Relaxed point defects in Zr2Ge (I4/mcm)

Each is one defect in a periodic cell, named by the atoms that it adds and removes. Nearby atoms may have rearranged, and its site needn't be the most stable one. Unless it was free, the lattice is the bulk crystal's, which may come from another functional.

One interstitial O atom (Ge24OZr48), relaxed in PBEsol with the lattice free:
73
Lattice="-6.6086 6.6086 0 6.6086 6.6086 0 0 -6.6086 -16.1079" pbc="T T T"
Zr -1.018 -4.308 -16.082
Zr 0.983 -2.307 -16.082
Zr 4.369 -1.085 -16.059
Zr 2.205 1.079 -16.059
Zr -1.056 2.263 -16.1
Zr 1.021 4.339 -16.1
Ge -0.035 -0.003 -14.758
Ge -3.322 3.284 -14.758
Ge 3.287 3.319 -14.758
Ge 0 6.605 -14.758
Zr 2.253 -1.037 -13.451
Zr 4.321 1.031 -13.451
Zr 1.017 -4.342 -13.418
Zr -1.052 -2.273 -13.418
Zr -4.35 -1.031 -13.412
Zr -2.294 1.025 -13.412
Zr 1.009 2.275 -13.403
Zr -1.044 4.328 -13.403
Ge -0.018 -0.006 -12.076
Ge -3.325 3.301 -12.076
Ge 3.29 3.302 -12.076
Ge -0.017 6.608 -12.076
Zr 1.013 -2.277 -10.739
Zr -2.289 -1.036 -10.735
Zr -4.354 1.029 -10.735
Zr 2.254 1.03 -10.737
Zr -1.053 2.266 -10.739
Zr 5.561 2.271 -10.739
Zr 1.018 4.337 -10.739
Zr -2.289 5.572 -10.737
Ge -0.017 -0.006 -9.401
Ge -3.324 3.301 -9.401
Ge 3.289 3.301 -9.401
Ge -0.017 6.608 -9.401
Zr 2.254 -1.036 -8.067
Zr -2.289 1.03 -8.065
Zr 4.319 1.029 -8.067
Zr 1.018 2.266 -8.062
Zr -1.053 4.337 -8.062
Zr 5.561 4.332 -8.062
Zr 2.254 5.572 -8.065
Zr 1.013 8.879 -8.062
Ge -0.017 -0.006 -6.725
Ge -3.325 3.302 -6.725
Ge 3.29 3.301 -6.725
Ge -0.018 6.608 -6.725
Zr 2.259 1.025 -5.389
Zr -1.044 2.275 -5.399
Zr -5.592 4.335 -5.383
Zr 1.009 4.328 -5.399
Zr -2.294 5.577 -5.389
Zr 4.321 5.571 -5.35
Zr 2.253 7.64 -5.35
Zr -1.052 8.876 -5.383
Ge 0 -0.003 -4.043
Ge -3.322 3.319 -4.043
Ge 3.287 3.284 -4.043
Ge -0.035 6.605 -4.043
Zr 1.021 2.263 -2.701
Zr -1.056 4.339 -2.701
Zr 2.205 5.523 -2.742
Zr -4.353 5.574 -2.692
Zr -2.29 7.637 -2.692
Zr 4.369 7.687 -2.742
Zr 0.983 8.909 -2.72
Zr -1.018 10.91 -2.72
Ge 0.003 -0.003 -1.347
Ge -3.322 3.322 -1.347
Ge 3.287 3.281 -1.347
Ge -0.038 6.605 -1.347
O 3.287 6.605 -1.347
Zr -2.29 5.574 -0.002
Zr -4.353 7.637 -0.002
